Relaxed structures from a DFT study of the etch step *AlBr + *Br → AlBr2(g) (the Al is an adatom, and takes Br from the terrace) on RuAl(110) with 1.0 Br per nm² on its terrace

They can include metastable forms and reference structures, such as a clean host or a free molecule. Learned potentials proposed many of the starting structures, and made any amorphous part.

A slab (Al33Br2Ru32), relaxed in r2SCAN+rVV10 with the first 32 atoms held:
67
Lattice="11.9071 0 0 -5.9535 8.4196 0 0 0 22.5" pbc="T T F"
Al 1.488 0 6
Al 4.465 0 6
Al 7.442 0 6
Al 10.419 0 6
Ru 0 2.105 6
Ru 2.977 2.105 6
Ru 5.954 2.105 6
Ru 8.93 2.105 6
Al -1.488 4.21 6
Al 1.488 4.21 6
Al 4.465 4.21 6
Al 7.442 4.21 6
Ru -2.977 6.315 6
Ru 0 6.315 6
Ru 2.977 6.315 6
Ru 5.954 6.315 6
Ru 0 0 8.105
Ru 2.977 0 8.105
Ru 5.954 0 8.105
Ru 8.93 0 8.105
Al -1.488 2.105 8.105
Al 1.488 2.105 8.105
Al 4.465 2.105 8.105
Al 7.442 2.105 8.105
Ru -2.977 4.21 8.105
Ru 0 4.21 8.105
Ru 2.977 4.21 8.105
Ru 5.954 4.21 8.105
Al -4.465 6.315 8.105
Al -1.488 6.315 8.105
Al 1.488 6.315 8.105
Al 4.465 6.315 8.105
Al 1.48 4.208 10.149
Al 7.449 4.208 10.149
Al 10.419 0.009 10.186
Ru 0.002 2.101 10.201
Ru 2.981 2.094 10.203
Ru 5.949 2.094 10.204
Ru 8.928 2.101 10.2
Al -1.488 4.206 10.184
Al 4.465 4.213 10.221
Ru -2.98 6.315 10.188
Ru 0.003 6.315 10.187
Ru 2.983 6.325 10.193
Ru 5.947 6.324 10.193
Al -4.456 8.418 10.192
Al -1.488 8.404 10.244
Al 1.479 8.418 10.191
Al -1.488 6.245 12.245
Ru 0.003 0.01 12.273
Ru 8.926 0.01 12.273
Al -1.489 2.124 12.304
Al 1.507 2.077 12.318
Al 7.423 2.078 12.318
Al 4.465 2.174 12.257
Ru 0.047 4.202 12.267
Ru 2.897 4.227 12.315
Ru 6.033 4.228 12.316
Ru 8.884 4.203 12.266
Al 1.475 6.349 12.29
Al 4.465 6.314 12.268
Al -4.452 6.35 12.291
Ru -2.964 8.39 12.376
Ru -0.012 8.39 12.376
Al 4.464 4.215 14.183
Br 4.465 0.472 14.423
Br 4.464 4.289 16.43

A slab (Al33Br2Ru32), relaxed in r2SCAN+rVV10 with the first 32 atoms held:
67
Lattice="11.9071 0 0 -5.9535 8.4196 0 0 0 22.5" pbc="T T F"
Al 1.488 0 6
Al 4.465 0 6
Al 7.442 0 6
Al 10.419 0 6
Ru 0 2.105 6
Ru 2.977 2.105 6
Ru 5.954 2.105 6
Ru 8.93 2.105 6
Al -1.488 4.21 6
Al 1.488 4.21 6
Al 4.465 4.21 6
Al 7.442 4.21 6
Ru -2.977 6.315 6
Ru 0 6.315 6
Ru 2.977 6.315 6
Ru 5.954 6.315 6
Ru 0 0 8.105
Ru 2.977 0 8.105
Ru 5.954 0 8.105
Ru 8.93 0 8.105
Al -1.488 2.105 8.105
Al 1.488 2.105 8.105
Al 4.465 2.105 8.105
Al 7.442 2.105 8.105
Ru -2.977 4.21 8.105
Ru 0 4.21 8.105
Ru 2.977 4.21 8.105
Ru 5.954 4.21 8.105
Al -4.465 6.315 8.105
Al -1.488 6.315 8.105
Al 1.488 6.315 8.105
Al 4.465 6.315 8.105
Al 7.453 4.211 10.141
Al 1.489 0.003 10.198
Al 10.407 0.008 10.18
Ru -0.002 2.101 10.2
Ru 2.98 2.096 10.205
Ru 5.955 2.094 10.206
Ru 8.926 2.099 10.199
Al -1.489 4.206 10.187
Al 1.479 4.206 10.154
Al 4.463 4.209 10.215
Ru -2.979 6.317 10.192
Ru -0.006 6.315 10.187
Ru 2.984 6.322 10.196
Ru 5.954 6.326 10.196
Al -1.479 8.412 10.178
Al 1.488 8.411 10.249
Ru 11.848 0.016 12.275
Al 1.493 2.049 12.319
Al -1.513 2.15 12.297
Al 4.487 2.139 12.281
Al 7.436 2.125 12.288
Ru 0.032 4.191 12.274
Ru 2.912 4.198 12.315
Ru 6.041 4.24 12.297
Ru 8.879 4.238 12.267
Al -1.473 6.272 12.286
Al 1.483 6.296 12.251
Al 4.453 6.287 12.27
Al -4.468 6.397 12.303
Ru -2.919 8.413 12.272
Ru -0.029 8.381 12.376
Ru 2.994 8.407 12.384
Al 4.5 4.204 14.176
Br 7.423 0.484 14.406
Br 4.496 4.199 16.424

A slab (Al33Br2Ru32), relaxed in r2SCAN+rVV10 with the first 32 atoms held:
67
Lattice="11.9071 0 0 -5.9535 8.4196 0 0 0 22.5" pbc="T T F"
Al 1.488 0 6
Al 4.465 0 6
Al 7.442 0 6
Al 10.419 0 6
Ru 0 2.105 6
Ru 2.977 2.105 6
Ru 5.954 2.105 6
Ru 8.93 2.105 6
Al -1.488 4.21 6
Al 1.488 4.21 6
Al 4.465 4.21 6
Al 7.442 4.21 6
Ru -2.977 6.315 6
Ru 0 6.315 6
Ru 2.977 6.315 6
Ru 5.954 6.315 6
Ru 0 0 8.105
Ru 2.977 0 8.105
Ru 5.954 0 8.105
Ru 8.93 0 8.105
Al -1.488 2.105 8.105
Al 1.488 2.105 8.105
Al 4.465 2.105 8.105
Al 7.442 2.105 8.105
Ru -2.977 4.21 8.105
Ru 0 4.21 8.105
Ru 2.977 4.21 8.105
Ru 5.954 4.21 8.105
Al -4.465 6.315 8.105
Al -1.488 6.315 8.105
Al 1.488 6.315 8.105
Al 4.465 6.315 8.105
Al 7.459 4.21 10.148
Al 1.489 0.005 10.189
Al 10.417 0.004 10.182
Ru -0.008 2.114 10.186
Ru 2.983 2.119 10.201
Ru 5.955 2.1 10.198
Ru 8.928 2.104 10.189
Al -1.489 4.21 10.189
Al 1.479 4.21 10.236
Al 4.456 4.21 10.233
Ru -2.979 6.316 10.189
Ru -0.008 6.306 10.186
Ru 2.983 6.301 10.2
Ru 5.955 6.319 10.198
Al -1.49 8.416 10.182
Al 1.49 8.414 10.189
Al 1.479 2.05 12.241
Al 1.479 6.371 12.241
Ru 2.997 -0.001 12.28
Ru 8.952 0 12.28
Ru 11.887 0.003 12.276
Al -1.49 2.127 12.285
Al 4.464 2.135 12.277
Al 7.451 2.077 12.302
Ru 6.031 4.209 12.294
Ru 8.907 4.209 12.262
Al -4.456 6.34 12.299
Al -1.491 6.292 12.284
Al 4.465 6.284 12.277
Ru -0.022 8.416 12.276
Ru 0 4.21 12.378
Ru 2.908 4.21 12.509
Al 4.663 4.209 14.246
Br 1.329 4.197 14.526
Br 4.74 4.205 16.491

A slab (Al33Br2Ru32, net moment 0.9 μB), relaxed in r2SCAN+rVV10 with the first 32 atoms held:
67
Lattice="11.9071 0 0 -5.9535 8.4196 0 0 0 22.5" pbc="T T F"
Al 1.488 0 6
Al 4.465 0 6
Al 7.442 0 6
Al 10.419 0 6
Ru 0 2.105 6
Ru 2.977 2.105 6
Ru 5.954 2.105 6
Ru 8.93 2.105 6
Al -1.488 4.21 6
Al 1.488 4.21 6
Al 4.465 4.21 6
Al 7.442 4.21 6
Ru -2.977 6.315 6
Ru 0 6.315 6
Ru 2.977 6.315 6
Ru 5.954 6.315 6
Ru 0 0 8.105
Ru 2.977 0 8.105
Ru 5.954 0 8.105
Ru 8.93 0 8.105
Al -1.488 2.105 8.105
Al 1.488 2.105 8.105
Al 4.465 2.105 8.105
Al 7.442 2.105 8.105
Ru -2.977 4.21 8.105
Ru 0 4.21 8.105
Ru 2.977 4.21 8.105
Ru 5.954 4.21 8.105
Al -4.465 6.315 8.105
Al -1.488 6.315 8.105
Al 1.488 6.315 8.105
Al 4.465 6.315 8.105
Al 1.481 4.208 10.149
Al 7.448 4.209 10.149
Al 7.432 -0.001 10.192
Al 10.419 0.011 10.181
Ru 0.003 2.102 10.204
Ru 2.981 2.095 10.204
Ru 5.949 2.094 10.205
Ru 8.927 2.102 10.204
Al -1.488 4.206 10.184
Al 4.465 4.214 10.221
Ru -2.98 6.315 10.188
Ru 0.004 6.315 10.188
Ru 2.983 6.326 10.196
Ru 5.947 6.327 10.196
Al -4.455 8.419 10.193
Al -1.489 8.404 10.238
Al -1.488 6.244 12.245
Ru -0.001 0.01 12.279
Ru 8.931 0.011 12.279
Al -1.488 2.127 12.307
Al 1.51 2.075 12.319
Al 7.42 2.077 12.32
Al 4.465 2.175 12.259
Ru 0.048 4.202 12.269
Ru 2.896 4.229 12.316
Ru 6.033 4.229 12.316
Ru 8.883 4.203 12.267
Al 4.465 6.311 12.27
Al -4.45 6.351 12.291
Al 1.474 6.35 12.29
Ru -2.961 8.387 12.373
Ru -0.014 8.387 12.372
Al 4.465 4.213 14.185
Br 4.466 0.504 14.424
Br 4.464 4.305 16.43

A slab (Al33Br2Ru32, net moment 1.1 μB), relaxed in r2SCAN+rVV10 with the first 32 atoms held:
67
Lattice="11.9071 0 0 -5.9535 8.4196 0 0 0 22.5" pbc="T T F"
Al 1.488 0 6
Al 4.465 0 6
Al 7.442 0 6
Al 10.419 0 6
Ru 0 2.105 6
Ru 2.977 2.105 6
Ru 5.954 2.105 6
Ru 8.93 2.105 6
Al -1.488 4.21 6
Al 1.488 4.21 6
Al 4.465 4.21 6
Al 7.442 4.21 6
Ru -2.977 6.315 6
Ru 0 6.315 6
Ru 2.977 6.315 6
Ru 5.954 6.315 6
Ru 0 0 8.105
Ru 2.977 0 8.105
Ru 5.954 0 8.105
Ru 8.93 0 8.105
Al -1.488 2.105 8.105
Al 1.488 2.105 8.105
Al 4.465 2.105 8.105
Al 7.442 2.105 8.105
Ru -2.977 4.21 8.105
Ru 0 4.21 8.105
Ru 2.977 4.21 8.105
Ru 5.954 4.21 8.105
Al -4.465 6.315 8.105
Al -1.488 6.315 8.105
Al 1.488 6.315 8.105
Al 4.465 6.315 8.105
Al 1.489 0.001 10.18
Al 4.465 0.008 10.193
Al 7.443 0 10.183
Ru -0.004 2.103 10.195
Ru 2.971 2.117 10.201
Ru 5.961 2.109 10.186
Ru 8.932 2.102 10.19
Al -1.501 4.21 10.15
Al 1.495 4.213 10.242
Al 4.464 4.213 10.208
Al 7.445 4.21 10.207
Ru -2.976 6.319 10.188
Ru -0.007 6.317 10.195
Ru 2.973 6.304 10.2
Ru 5.962 6.312 10.186
Al 4.465 8.413 10.195
Ru 2.947 0 12.283
Ru 5.98 0.019 12.286
Al 10.417 2.043 12.294
Al 1.473 2.141 12.261
Al 4.474 2.066 12.251
Al 7.458 2.139 12.29
Ru -2.899 4.207 12.28
Ru -0.083 4.201 12.324
Ru 5.955 4.209 12.29
Al 1.475 6.289 12.252
Al 7.46 6.272 12.285
Al -1.491 6.369 12.286
Al 4.483 6.357 12.256
Ru -5.916 8.406 12.287
Ru 2.951 8.416 12.286
Ru 3.063 4.226 12.441
Al 1.34 4.282 14.304
Br 3.655 3.924 14.998
Br 0.216 4.676 16.229

A slab (Al33Br2Ru32, net moment 0.7 μB), relaxed in r2SCAN+rVV10 with the first 32 atoms held:
67
Lattice="11.9071 0 0 -5.9535 8.4196 0 0 0 22.5" pbc="T T F"
Al 1.488 0 6
Al 4.465 0 6
Al 7.442 0 6
Al 10.419 0 6
Ru 0 2.105 6
Ru 2.977 2.105 6
Ru 5.954 2.105 6
Ru 8.93 2.105 6
Al -1.488 4.21 6
Al 1.488 4.21 6
Al 4.465 4.21 6
Al 7.442 4.21 6
Ru -2.977 6.315 6
Ru 0 6.315 6
Ru 2.977 6.315 6
Ru 5.954 6.315 6
Ru 0 0 8.105
Ru 2.977 0 8.105
Ru 5.954 0 8.105
Ru 8.93 0 8.105
Al -1.488 2.105 8.105
Al 1.488 2.105 8.105
Al 4.465 2.105 8.105
Al 7.442 2.105 8.105
Ru -2.977 4.21 8.105
Ru 0 4.21 8.105
Ru 2.977 4.21 8.105
Ru 5.954 4.21 8.105
Al -4.465 6.315 8.105
Al -1.488 6.315 8.105
Al 1.488 6.315 8.105
Al 4.465 6.315 8.105
Al 1.486 -0.001 10.183
Al 7.455 0.008 10.208
Al 10.406 0.008 10.209
Ru 0.002 2.1 10.198
Ru 2.977 2.095 10.207
Ru 5.951 2.098 10.198
Ru 8.93 2.106 10.203
Al -1.483 4.208 10.187
Al 1.474 4.208 10.179
Al 4.48 4.209 10.18
Al 7.435 4.208 10.187
Ru -2.977 6.314 10.202
Ru -0.006 6.321 10.193
Ru 2.975 6.324 10.189
Ru 5.96 6.321 10.19
Al -1.487 8.418 10.182
Al 4.46 6.304 12.241
Ru 0.018 0 12.279
Al -1.485 2.108 12.279
Al 1.494 2.121 12.307
Al 4.461 2.123 12.307
Al 7.436 2.106 12.28
Ru -0.008 4.211 12.31
Ru 2.977 4.219 12.304
Ru 5.962 4.214 12.314
Ru 8.929 4.207 12.281
Al -1.485 6.303 12.299
Al 1.497 6.301 12.253
Al 7.438 6.306 12.299
Ru -2.975 8.413 12.282
Ru -0.018 8.417 12.279
Ru 8.931 0.02 12.376
Al 3.026 5.068 14.513
Br 3.007 7.537 14.863
Br 3.105 4.244 16.611
